Relaxed structures: Cmce CoGe2(110) on F-43m BeTe(110)

2 cells of CoGe2(110) on 3 of BeTe(110), with [001] along [001]; the film is strained by +1.1% and −1.1% in the plane and +0.2% along its normal. The learned potential PET-MAD placed the film on the substrate, for up to three pairs of terminations. DFT then relaxed up to 6 Å on each side of the interface, with the rest of the substrate held and the rest of the film rigid, and the same atoms of each slab alone.

The interface (30 Be, 20 Co, 40 Ge and 30 Te atoms), relaxed in r2SCAN+rVV10:
120
Lattice="0 5.6448 0 -11.9745 0 0 0 0 44.8" pbc="T T F"
Te -11.969 1.301 6.77
Te -7.978 1.301 6.77
Te -3.986 1.301 6.77
Be -9.974 2.413 7.411
Be -5.982 2.413 7.411
Be -1.991 2.413 7.411
Be -11.972 0.013 8.852
Be -7.981 0.013 8.852
Be -3.989 0.013 8.852
Te -9.976 4.237 8.934
Te -5.985 4.237 8.934
Te -1.993 4.237 8.934
Te -11.973 1.399 10.899
Te -7.981 1.399 10.899
Te -3.99 1.399 10.899
Be -9.977 2.812 10.925
Be -5.985 2.812 10.925
Be -1.994 2.812 10.925
Be -7.983 0 12.895
Be -3.992 0 12.895
Be 0 0 12.895
Te -9.979 4.234 12.895
Te -5.987 4.234 12.895
Te -1.996 4.234 12.895
Te -7.983 1.411 14.891
Te -3.992 1.411 14.891
Te 0 1.411 14.891
Be -9.979 2.822 14.891
Be -5.987 2.822 14.891
Be -1.996 2.822 14.891
Be -7.983 0 16.887
Be -3.992 0 16.887
Be 0 0 16.887
Te -9.979 4.234 16.887
Te -5.987 4.234 16.887
Te -1.996 4.234 16.887
Te -7.983 1.411 18.882
Te -3.992 1.411 18.882
Te 0 1.411 18.882
Be -9.979 2.822 18.882
Be -5.987 2.822 18.882
Be -1.996 2.822 18.882
Be -7.987 5.624 20.834
Te -9.991 4.235 20.868
Te -5.987 4.236 20.879
Te -2.008 4.227 20.87
Be -4.001 5.642 20.888
Be -0.01 5.642 20.873
Te -7.977 1.429 22.771
Be -9.982 2.798 22.839
Be -5.99 2.798 22.848
Be -2.041 2.776 22.835
Te -4.037 1.38 22.912
Te -0.011 1.406 22.869
Be -7.906 0.01 24.684
Te -2.092 4.219 24.77
Te -9.884 4.277 24.811
Be -0.068 0.001 24.866
Te -6.049 4.125 24.913
Be -4.091 5.632 24.948
Ge -7.446 1.323 26.481
Ge -0.969 1.291 26.568
Co -2.551 3.042 26.936
Co -8.883 3.126 26.956
Ge -4.401 1.459 27.085
Ge -10.566 1.616 27.477
Ge -4.341 4.4 27.548
Co -6.31 3.063 27.55
Ge -10.633 4.42 27.718
Ge -7.773 4.978 28.049
Ge -1.727 5.034 28.078
Co -0.393 3.022 28.192
Ge -8.281 2.139 29.046
Ge -2.441 2.141 29.094
Co -9.842 0.228 29.33
Co -3.854 0.246 29.3
Ge -5.717 1.702 29.718
Ge -5.745 4.459 29.834
Ge -11.718 1.628 29.968
Ge -11.76 4.462 30.024
Co -7.595 0.227 30.384
Co -1.649 0.25 30.462
Ge -3.135 3.956 30.643
Ge -9.046 3.94 30.651
Ge -9.562 1.118 31.586
Ge -3.639 1.142 31.576
Co -5.131 3.05 31.742
Co -11.063 3.049 31.802
Ge -7 1.65 32.374
Ge -1.013 1.65 32.374
Ge -6.989 4.489 32.374
Ge -1.002 4.489 32.374
Co -8.867 3.04 32.952
Co -2.88 3.04 32.952
Ge -10.376 4.988 33.126
Ge -4.389 4.988 33.126
Ge -10.876 2.154 34.056
Ge -4.889 2.154 34.056
Co -6.407 0.244 34.279
Co -0.42 0.244 34.279
Ge -8.27 1.643 34.849
Ge -2.283 1.643 34.849
Ge -8.275 4.455 34.859
Ge -2.288 4.455 34.859
Co -10.161 0.232 35.36
Co -4.174 0.232 35.36
Ge -11.605 3.97 35.584
Ge -5.617 3.97 35.584
Ge -6.152 1.152 36.741
Ge -0.165 1.152 36.741
Co -7.598 3.038 36.665
Co -1.611 3.038 36.665
Ge -9.406 1.585 37.293
Ge -3.419 1.585 37.293
Ge -9.397 4.579 37.381
Ge -3.41 4.579 37.381
Co -11.186 3.091 37.658
Co -5.199 3.091 37.658
Ge -6.746 4.731 38.072
Ge -0.759 4.731 38.072

The strained slab of Cmce CoGe2(110) alone (20 Co and 40 Ge atoms), relaxed in r2SCAN+rVV10:
60
Lattice="0 5.6448 0 -11.9745 0 0 0 0 25.6" pbc="T T F"
Ge -7.287 1.391 7.09
Ge -1.3 1.391 7.09
Co -8.851 3.024 7.478
Co -2.864 3.023 7.478
Ge -10.647 1.563 7.8
Ge -4.66 1.563 7.8
Ge -10.638 4.514 7.888
Ge -4.651 4.514 7.888
Ge -7.933 4.969 8.434
Ge -1.945 4.969 8.434
Co -6.474 3.101 8.48
Co -0.486 3.101 8.48
Ge -8.432 2.136 9.576
Ge -2.445 2.136 9.576
Co -9.871 0.227 9.787
Co -3.884 0.227 9.787
Ge -11.763 1.655 10.309
Ge -5.776 1.655 10.309
Ge -11.771 4.477 10.337
Ge -5.784 4.477 10.337
Co -7.656 0.223 10.872
Co -1.669 0.223 10.872
Ge -9.154 3.941 11.1
Ge -3.166 3.941 11.1
Ge -9.663 1.121 12.033
Ge -3.676 1.121 12.033
Co -11.156 3.046 12.213
Co -5.169 3.046 12.213
Ge -7.053 1.632 12.808
Ge -1.066 1.632 12.808
Ge -7.042 4.471 12.809
Ge -1.055 4.471 12.809
Co -8.92 3.022 13.387
Co -2.933 3.022 13.387
Ge -10.429 4.97 13.56
Ge -4.441 4.97 13.56
Ge -10.928 2.136 14.491
Ge -4.941 2.136 14.491
Co -6.46 0.225 14.714
Co -0.472 0.225 14.714
Ge -8.323 1.625 15.283
Ge -2.336 1.625 15.283
Ge -8.328 4.437 15.294
Ge -2.341 4.437 15.294
Co -10.214 0.213 15.794
Co -4.227 0.213 15.794
Ge -11.658 3.951 16.019
Ge -5.67 3.951 16.019
Co -7.65 3.019 17.099
Co -1.663 3.019 17.099
Ge -6.205 1.133 17.175
Ge -0.218 1.133 17.175
Ge -9.459 1.566 17.727
Ge -3.471 1.566 17.727
Ge -9.45 4.56 17.816
Ge -3.463 4.56 17.816
Co -11.239 3.073 18.092
Co -5.251 3.073 18.092
Ge -6.799 4.712 18.507
Ge -0.811 4.712 18.507

The interface (30 Be, 20 Co, 40 Ge and 30 Te atoms), relaxed in r2SCAN+rVV10:
120
Lattice="0 5.6448 0 -11.9745 0 0 0 0 44.8" pbc="T T F"
Te -11.969 1.301 6.672
Te -7.978 1.301 6.672
Te -3.986 1.301 6.672
Be -9.974 2.413 7.313
Be -5.982 2.413 7.313
Be -1.991 2.413 7.313
Be -11.972 0.013 8.753
Be -7.981 0.013 8.753
Be -3.989 0.013 8.753
Te -9.976 4.237 8.836
Te -5.985 4.237 8.836
Te -1.993 4.237 8.836
Te -11.973 1.399 10.8
Te -7.981 1.399 10.8
Te -3.99 1.399 10.8
Be -9.977 2.812 10.826
Be -5.985 2.812 10.826
Be -1.994 2.812 10.826
Be -7.983 0 12.797
Be -3.992 0 12.797
Be 0 0 12.797
Te -9.979 4.234 12.797
Te -5.987 4.234 12.797
Te -1.996 4.234 12.797
Te -7.983 1.411 14.792
Te -3.992 1.411 14.792
Te 0 1.411 14.792
Be -9.979 2.822 14.792
Be -5.987 2.822 14.792
Be -1.996 2.822 14.792
Be -7.983 0 16.788
Be -3.992 0 16.788
Be 0 0 16.788
Te -9.979 4.234 16.788
Te -5.987 4.234 16.788
Te -1.996 4.234 16.788
Te -7.983 1.411 18.784
Te -3.992 1.411 18.784
Te 0 1.411 18.784
Be -9.979 2.822 18.784
Be -5.987 2.822 18.784
Be -1.996 2.822 18.784
Te -5.992 4.235 20.727
Be -11.96 0.006 20.776
Be -7.995 0.005 20.791
Te -9.967 4.234 20.777
Te -1.984 4.236 20.764
Be -3.974 5.621 20.775
Be -5.975 2.684 22.575
Te -11.954 1.48 22.729
Be -2.001 2.815 22.737
Te -7.99 1.354 22.838
Te -3.965 1.374 22.786
Be -9.95 2.859 22.789
Te -5.826 4.094 24.479
Be -0.016 0.158 24.715
Te -2.04 4.365 24.65
Te -10.032 4.231 24.825
Be -7.841 5.471 24.829
Be -4.066 0.064 24.91
Co -10.936 2.437 26.425
Co -5.267 2.438 26.365
Ge -7.072 0.921 26.786
Ge -0.846 1.029 26.788
Ge -0.869 3.626 27.006
Ge -7.033 3.766 27.085
Ge -4.407 0.505 27.316
Co -2.749 2.281 27.509
Co -8.772 2.354 27.566
Ge -10.311 0.59 27.664
Ge -4.718 3.333 28.455
Ge -10.674 3.373 28.556
Co -0.277 5.222 28.669
Co -6.229 5.254 28.721
Ge -2.131 0.99 29.328
Ge -2.183 3.817 29.323
Ge -8.074 1.004 29.362
Ge -8.144 3.841 29.419
Co -4.011 5.286 29.766
Co -10.023 5.279 29.863
Ge -11.517 1.559 30.091
Ge -5.486 1.583 30.06
Ge -5.973 4.373 31.002
Ge -0.025 4.376 31.004
Co -7.489 2.439 31.234
Co -1.515 2.452 31.194
Ge -9.369 1.032 31.779
Ge -3.382 1.032 31.779
Ge -9.403 3.874 31.813
Ge -3.416 3.874 31.813
Co -11.258 2.412 32.367
Co -5.271 2.412 32.367
Ge -6.777 0.512 32.584
Ge -0.79 0.512 32.584
Ge -7.258 3.343 33.477
Ge -1.271 3.343 33.477
Co -8.783 5.274 33.681
Co -2.796 5.274 33.681
Ge -10.669 1.032 34.274
Ge -4.682 1.032 34.274
Ge -10.697 3.848 34.282
Ge -4.71 3.848 34.282
Co -6.55 5.273 34.859
Co -0.562 5.273 34.859
Ge -8.039 1.562 35.046
Ge -2.051 1.562 35.046
Ge -8.523 4.385 35.925
Ge -2.536 4.385 35.925
Co -10.047 2.45 36.08
Co -4.06 2.45 36.08
Ge -11.916 1.047 36.792
Ge -5.929 1.047 36.792
Ge -11.898 3.866 36.854
Ge -5.911 3.866 36.854
Co -7.792 2.49 37.203
Co -1.804 2.49 37.203
Ge -9.275 0.764 37.609
Ge -3.288 0.764 37.609
Ge -9.598 3.918 38.186
Ge -3.61 3.918 38.186

The strained slab of Cmce CoGe2(110) alone (20 Co and 40 Ge atoms), relaxed in r2SCAN+rVV10:
60
Lattice="0 5.6448 0 -11.9745 0 0 0 0 25.6" pbc="T T F"
Co -11.243 2.339 6.954
Co -5.255 2.339 6.954
Ge -7.028 0.854 7.335
Ge -1.041 0.853 7.335
Ge -7.052 3.834 7.316
Ge -1.065 3.834 7.316
Co -8.825 2.299 7.914
Co -2.837 2.299 7.915
Ge -10.378 0.528 8.096
Ge -4.391 0.529 8.095
Ge -10.76 3.363 8.929
Ge -4.772 3.363 8.929
Co -6.277 5.221 9.28
Co -0.29 5.221 9.281
Ge -8.145 0.985 9.808
Ge -2.158 0.985 9.809
Ge -8.162 3.786 9.758
Ge -2.175 3.786 9.758
Co -10.024 5.231 10.316
Co -4.037 5.231 10.316
Ge -11.51 1.549 10.552
Ge -5.523 1.55 10.552
Ge -6.012 4.338 11.501
Ge -0.025 4.338 11.501
Co -7.517 2.424 11.665
Co -1.529 2.424 11.665
Ge -9.382 1.002 12.247
Ge -3.395 1.002 12.247
Ge -9.416 3.844 12.281
Ge -3.428 3.844 12.281
Co -11.27 2.382 12.835
Co -5.283 2.382 12.835
Ge -6.79 0.482 13.051
Ge -0.802 0.482 13.051
Ge -7.271 3.313 13.944
Ge -1.284 3.313 13.944
Co -8.796 5.244 14.149
Co -2.808 5.244 14.149
Ge -10.681 1.002 14.742
Ge -4.694 1.002 14.742
Ge -10.709 3.818 14.749
Ge -4.722 3.818 14.749
Co -6.562 5.243 15.327
Co -0.575 5.243 15.327
Ge -8.051 1.532 15.514
Ge -2.064 1.532 15.514
Ge -8.535 4.355 16.393
Ge -2.548 4.355 16.393
Co -10.06 2.42 16.548
Co -4.072 2.42 16.548
Ge -11.929 1.017 17.26
Ge -5.942 1.017 17.26
Ge -11.911 3.836 17.322
Ge -5.923 3.836 17.322
Co -7.804 2.46 17.671
Co -1.817 2.46 17.671
Ge -9.288 0.734 18.076
Ge -3.301 0.734 18.076
Ge -9.61 3.888 18.654
Ge -3.623 3.888 18.654

The interface (30 Be, 20 Co, 40 Ge and 30 Te atoms), relaxed in r2SCAN+rVV10:
120
Lattice="0 5.6448 0 -11.9745 0 0 0 0 44.8" pbc="T T F"
Te -11.969 1.301 6.701
Te -7.978 1.301 6.701
Te -3.986 1.301 6.701
Be -9.974 2.413 7.342
Be -5.982 2.413 7.342
Be -1.991 2.413 7.342
Be -11.972 0.013 8.783
Be -7.981 0.013 8.783
Be -3.989 0.013 8.783
Te -9.976 4.237 8.865
Te -5.985 4.237 8.865
Te -1.993 4.237 8.865
Te -11.973 1.399 10.829
Te -7.981 1.399 10.829
Te -3.99 1.399 10.829
Be -9.977 2.812 10.856
Be -5.985 2.812 10.856
Be -1.994 2.812 10.856
Be -7.983 0 12.826
Be -3.992 0 12.826
Be 0 0 12.826
Te -9.979 4.234 12.826
Te -5.987 4.234 12.826
Te -1.996 4.234 12.826
Te -7.983 1.411 14.822
Te -3.992 1.411 14.822
Te 0 1.411 14.822
Be -9.979 2.822 14.822
Be -5.987 2.822 14.822
Be -1.996 2.822 14.822
Be -7.983 0 16.817
Be -3.992 0 16.817
Be 0 0 16.817
Te -9.979 4.234 16.817
Te -5.987 4.234 16.817
Te -1.996 4.234 16.817
Te -7.983 1.411 18.813
Te -3.992 1.411 18.813
Te 0 1.411 18.813
Be -9.979 2.822 18.813
Be -5.987 2.822 18.813
Be -1.996 2.822 18.813
Be -7.979 0.011 20.797
Be -4.005 0.009 20.797
Te -9.994 4.237 20.801
Te -1.993 4.24 20.766
Te -5.992 4.258 20.818
Be -0.008 5.639 20.835
Te -7.967 1.506 22.734
Te -4.008 1.477 22.744
Be -10.063 2.704 22.7
Be -1.963 2.739 22.672
Te -0.024 1.31 22.919
Be -5.956 2.911 22.862
Te -2.01 4.211 24.54
Be -8.053 0.046 24.586
Te -9.986 4.221 24.603
Be -3.925 0.041 24.656
Te -5.991 4.434 24.862
Be -0.05 5.539 25.169
Ge -8.845 0.882 26.538
Ge -3.07 0.982 26.532
Ge -3.184 3.407 26.863
Ge -9.245 3.246 27.051
Co -10.865 5.002 27.06
Co -4.946 4.918 27.255
Ge -0.745 0.771 27.59
Ge -0.682 3.611 27.839
Ge -6.705 0.75 27.903
Ge -6.712 3.568 27.98
Co -8.639 4.964 28.438
Co -2.621 5.022 28.431
Ge -10.239 0.978 28.786
Ge -4.191 1.087 28.787
Ge -10.553 3.988 29.543
Co -0.106 2.117 29.633
Ge -4.534 4.048 29.559
Co -6.078 2.143 29.765
Ge -1.937 0.713 30.339
Ge -1.96 3.552 30.335
Ge -7.933 0.701 30.368
Ge -7.977 3.536 30.395
Co -9.868 2.092 30.905
Co -3.85 2.127 30.908
Ge -11.375 0.167 31.153
Ge -5.35 0.158 31.173
Ge -11.807 2.981 32.054
Ge -5.82 2.981 32.054
Co -7.345 4.938 32.261
Co -1.357 4.938 32.261
Ge -9.212 0.688 32.842
Ge -3.225 0.688 32.842
Ge -9.223 3.493 32.841
Ge -3.236 3.493 32.841
Co -11.087 4.909 33.422
Co -5.1 4.909 33.422
Ge -6.619 1.198 33.601
Ge -0.632 1.198 33.601
Ge -7.109 4.06 34.519
Ge -1.122 4.06 34.519
Co -8.634 2.095 34.739
Co -2.647 2.095 34.739
Ge -10.467 0.643 35.343
Ge -4.48 0.643 35.343
Ge -10.518 3.492 35.309
Ge -4.53 3.492 35.309
Co -6.379 2.065 35.817
Co -0.392 2.065 35.817
Ge -7.869 0.227 36.172
Ge -1.882 0.227 36.172
Ge -8.21 3.118 36.922
Ge -2.223 3.118 36.922
Co -9.822 4.821 37.147
Co -3.835 4.821 37.147
Ge -11.573 0.691 37.8
Ge -5.586 0.691 37.8
Ge -11.586 3.364 37.821
Ge -5.599 3.364 37.821
Co -7.398 4.86 38.155
Co -1.411 4.86 38.155

The strained slab of Cmce CoGe2(110) alone (20 Co and 40 Ge atoms), relaxed in r2SCAN+rVV10:
60
Lattice="0 5.6448 0 -11.9745 0 0 0 0 25.6" pbc="T T F"
Ge -9.17 0.763 6.892
Ge -3.182 0.763 6.892
Ge -9.468 3.242 7.543
Ge -3.481 3.242 7.543
Co -10.952 4.991 7.911
Co -4.965 4.991 7.911
Ge -6.833 0.75 8.284
Ge -0.846 0.75 8.284
Ge -6.811 3.565 8.341
Ge -0.824 3.566 8.342
Co -8.684 4.968 8.977
Co -2.697 4.968 8.978
Ge -10.202 1.205 9.211
Ge -4.215 1.205 9.211
Ge -10.64 4.058 10.083
Ge -4.652 4.058 10.083
Co -6.152 2.153 10.241
Co -0.164 2.153 10.241
Ge -8.004 0.721 10.838
Ge -2.017 0.721 10.838
Ge -8.021 3.563 10.859
Ge -2.034 3.563 10.859
Co -9.909 2.127 11.426
Co -3.922 2.127 11.426
Ge -11.417 0.202 11.656
Ge -5.43 0.202 11.656
Ge -11.871 3.011 12.555
Ge -5.884 3.011 12.555
Co -7.409 4.969 12.762
Co -1.421 4.969 12.762
Ge -9.276 0.718 13.343
Ge -3.289 0.718 13.343
Ge -9.287 3.524 13.342
Ge -3.3 3.524 13.342
Co -11.151 4.94 13.922
Co -5.164 4.94 13.922
Ge -6.683 1.229 14.102
Ge -0.696 1.229 14.102
Ge -7.173 4.091 15.02
Ge -1.185 4.091 15.02
Co -8.698 2.125 15.24
Co -2.711 2.125 15.24
Ge -10.531 0.674 15.844
Ge -4.544 0.674 15.844
Ge -10.581 3.522 15.81
Ge -4.594 3.522 15.81
Co -6.443 2.096 16.318
Co -0.456 2.096 16.318
Ge -7.933 0.258 16.673
Ge -1.946 0.258 16.673
Ge -8.274 3.149 17.423
Ge -2.287 3.149 17.423
Co -9.886 4.852 17.648
Co -3.899 4.852 17.648
Ge -11.637 0.722 18.301
Ge -5.65 0.722 18.301
Ge -11.65 3.394 18.321
Ge -5.663 3.394 18.321
Co -7.462 4.891 18.656
Co -1.475 4.891 18.656
